Relaxed crystal structures

Co6GeB2 (Immm), relaxed in r2SCAN:
{"group": "Immm", "cell": {"a": 6.674, "b": 6.845, "c": 7.577}, "sites": [["Co", "8l", 0, 0.2045, 0.239], ["Co", "8m", 0.304, 0, 0.318], ["Co", "8n", 0.2944, 0.19, 0], ["Ge", "2a", 0, 0, 0], ["Ge", "2c", 0.5, 0.5, 0], ["B", "4g", 0, 0.3555, 0], ["B", "4j", 0.5, 0, 0.1175]]}

LaCo12B6 (R-3m), relaxed in r2SCAN:
{"group": "R-3m", "cell": {"a": 9.422, "c": 7.408}, "sites": [["La", "3a", 0, 0, 0], ["Co", "18g", 0.3659, 0, 0.5], ["Co", "18h", 0.4253, 0.5747, 0.0373], ["B", "18h", 0.1865, 0.8135, 0.0421]]}

Co6B2As (Immm), relaxed in r2SCAN:
{"group": "Immm", "cell": {"a": 6.661, "b": 6.879, "c": 7.584}, "sites": [["Co", "8l", 0, 0.2035, 0.2372], ["Co", "8m", 0.3044, 0, 0.3167], ["Co", "8n", 0.2928, 0.1888, 0], ["As", "2a", 0, 0, 0], ["As", "2c", 0.5, 0.5, 0], ["B", "4g", 0, 0.3601, 0], ["B", "4j", 0.5, 0, 0.1171]]}

Co6GaB2 (Immm), relaxed in r2SCAN:
{"group": "Immm", "cell": {"a": 6.686, "b": 6.849, "c": 7.565}, "sites": [["Co", "8l", 0, 0.2074, 0.2403], ["Co", "8m", 0.3027, 0, 0.3182], ["Co", "8n", 0.2956, 0.1917, 0], ["Ga", "2a", 0, 0, 0], ["Ga", "2c", 0.5, 0.5, 0], ["B", "4g", 0, 0.3532, 0], ["B", "4j", 0.5, 0, 0.1179]]}

Mn4CoGe3 (P-31m), relaxed in r2SCAN:
{"group": "P-31m", "cell": {"a": 7.19, "c": 4.942}, "sites": [["Co", "2c", "1/3", "2/3", 0], ["Mn", "2d", "1/3", "2/3", 0.5], ["Mn", "6k", 0.2402, 0, 0.253], ["Ge", "6k", 0.6056, 0, 0.2417]]}
